Relaxed crystal structures

Ag2Sn2Te3 (P21/c), relaxed in r2SCAN+rVV10:
{"group": "P2_1/c", "cell": {"a": 6.753, "b": 8.701, "c": 7.763, "beta": 117.31}, "sites": [["Ag", "4e", 0.4363, 0.1338, 0.0632], ["Sn", "4e", 0.1346, 0.6799, 0.875], ["Te", "2a", 0, 0, 0], ["Te", "4e", 0.3095, 0.0868, 0.6527]]}

AgBi5Te2 (R3m), relaxed in r2SCAN+rVV10:
{"group": "R3m", "cell": {"a": 4.497, "c": 46.967}, "sites": [["Te", "3a", 0, 0, 0], ["Bi", "3a", 0, 0, 0.7019], ["Te", "3a", 0, 0, 0.411], ["Ag", "3a", 0, 0, 0.0988], ["Bi", "3a", 0, 0, 0.159], ["Bi", "3a", 0, 0, 0.8596], ["Bi", "3a", 0, 0, 0.5788], ["Bi", "3a", 0, 0, 0.2799]]}

AgBi5Te2 (R3m), relaxed in r2SCAN+rVV10:
{"group": "R3m", "cell": {"a": 4.453, "c": 45.449}, "sites": [["Te", "3a", 0, 0, 0], ["Bi", "3a", 0, 0, 0.3705], ["Te", "3a", 0, 0, 0.7478], ["Ag", "3a", 0, 0, 0.1081], ["Bi", "3a", 0, 0, 0.484], ["Bi", "3a", 0, 0, 0.8548], ["Bi", "3a", 0, 0, 0.2414], ["Bi", "3a", 0, 0, 0.6111]]}

AgBi5Te2 (R-3m), relaxed in r2SCAN+rVV10:
{"group": "R-3m", "cell": {"a": 4.49, "c": 91.036}, "sites": [["Ag", "6c", 0, 0, 0.342], ["Te", "6c", 0, 0, 0.6892], ["Bi", "6c", 0, 0, 0.0444], ["Te", "6c", 0, 0, 0.3958], ["Bi", "6c", 0, 0, 0.757], ["Bi", "6c", 0, 0, 0.1082], ["Bi", "6c", 0, 0, 0.4687], ["Bi", "6c", 0, 0, 0.8199]]}

AgBi4Te2 (P-3m1), relaxed in r2SCAN+rVV10:
{"group": "P-3m1", "cell": {"a": 4.488, "c": 26.266}, "sites": [["Ag", "2d", "1/3", "2/3", 0.0301], ["Te", "2d", "2/3", "1/3", 0.078], ["Bi", "2c", 0, 0, 0.1539], ["Te", "2d", "1/3", "2/3", 0.2165], ["Bi", "2d", "2/3", "1/3", 0.3131], ["Bi", "2c", 0, 0, 0.375], ["Bi", "2d", "1/3", "2/3", 0.4691]]}

AgBi5Te2 (P-3m1), relaxed in r2SCAN+rVV10:
{"group": "P-3m1", "cell": {"a": 4.473, "c": 30.729}, "sites": [["Ag", "2d", "2/3", "1/3", 0.0239], ["Te", "2d", "1/3", "2/3", 0.0682], ["Bi", "2d", "2/3", "1/3", 0.1352], ["Te", "2c", 0, 0, 0.19], ["Bi", "2d", "1/3", "2/3", 0.273], ["Bi", "2d", "2/3", "1/3", 0.3261], ["Bi", "2c", 0, 0, 0.4069], ["Bi", "2d", "1/3", "2/3", 0.4599]]}

AgBi4Te2 (R3m), relaxed in r2SCAN+rVV10:
{"group": "R3m", "cell": {"a": 4.447, "c": 78.233}, "sites": [["Te", "3a", 0, 0, 0], ["Bi", "3a", 0, 0, 0.3553], ["Te", "3a", 0, 0, 0.7136], ["Ag", "3a", 0, 0, 0.0639], ["Te", "3a", 0, 0, 0.4208], ["Bi", "3a", 0, 0, 0.7765], ["Te", "3a", 0, 0, 0.1349], ["Ag", "3a", 0, 0, 0.4847], ["Bi", "3a", 0, 0, 0.8421], ["Bi", "3a", 0, 0, 0.1973], ["Bi", "3a", 0, 0, 0.5611], ["Bi", "3a", 0, 0, 0.9156], ["Bi", "3a", 0, 0, 0.2803], ["Bi", "3a", 0, 0, 0.6348]]}

AgBi4Te2 (P3m1), relaxed in r2SCAN+rVV10:
{"group": "P3m1", "cell": {"a": 4.509, "c": 25.828}, "sites": [["Te", "1a", 0, 0, 0], ["Bi", "1b", "1/3", "2/3", 0.0625], ["Te", "1c", "2/3", "1/3", 0.1422], ["Bi", "1a", 0, 0, 0.211], ["Te", "1b", "1/3", "2/3", 0.2815], ["Ag", "1c", "2/3", "1/3", 0.3342], ["Ag", "1b", "1/3", "2/3", 0.3975], ["Te", "1c", "2/3", "1/3", 0.439], ["Bi", "1a", 0, 0, 0.5304], ["Bi", "1b", "1/3", "2/3", 0.5934], ["Bi", "1c", "2/3", "1/3", 0.687], ["Bi", "1a", 0, 0, 0.7499], ["Bi", "1b", "1/3", "2/3", 0.8437], ["Bi", "1c", "2/3", "1/3", 0.9065]]}
